Relaxed surfaces of NiZnMn2O6 (R3)

Miller indices refer to the conventional cell with roughly a = 4.9 Å, c = 13.7 Å. A slab's termination, or an adsorbate's site, needn't be the most stable one. Unless it was free, the lattice is the bulk crystal's, which may come from another functional.

A (0001) slab (6 Mn, 3 Ni, 18 O and 3 Zn atoms, net moment 12 μB), relaxed in r2SCAN+U with the first 10 atoms held:
30
Lattice="4.9363 0 0 -2.4682 4.275 0 0 0 27.198" pbc="T T F"
Ni 0 2.85 11.699
O 1.513 0.083 12.598
O 4.108 1.269 12.598
O 1.784 2.923 12.598
Mn 2.468 1.425 13.525
Mn 0 0 13.762
O 3.311 0.182 14.718
O 0.971 1.316 14.718
O 3.123 2.776 14.718
Zn 0 2.85 15.499
Ni 0 0 7.536
O 1.798 0.03 8.015
O 4.012 1.542 8.015
O 1.595 2.703 8.015
Mn 0 2.85 8.99
Mn 2.468 1.425 9.127
O 0.856 1.589 10.129
O -1.52 2.74 10.129
O 0.664 4.221 10.129
Zn 0 0 10.983
Ni 2.468 1.425 16.268
O -0.701 1.477 17.16
O 1.539 2.93 17.16
O -0.839 4.143 17.16
Mn 0 0 18.169
Mn 0 2.85 18.285
O 0.612 1.399 19.284
O -1.563 3.046 19.284
O 0.951 4.106 19.284
Zn 2.468 1.425 19.496
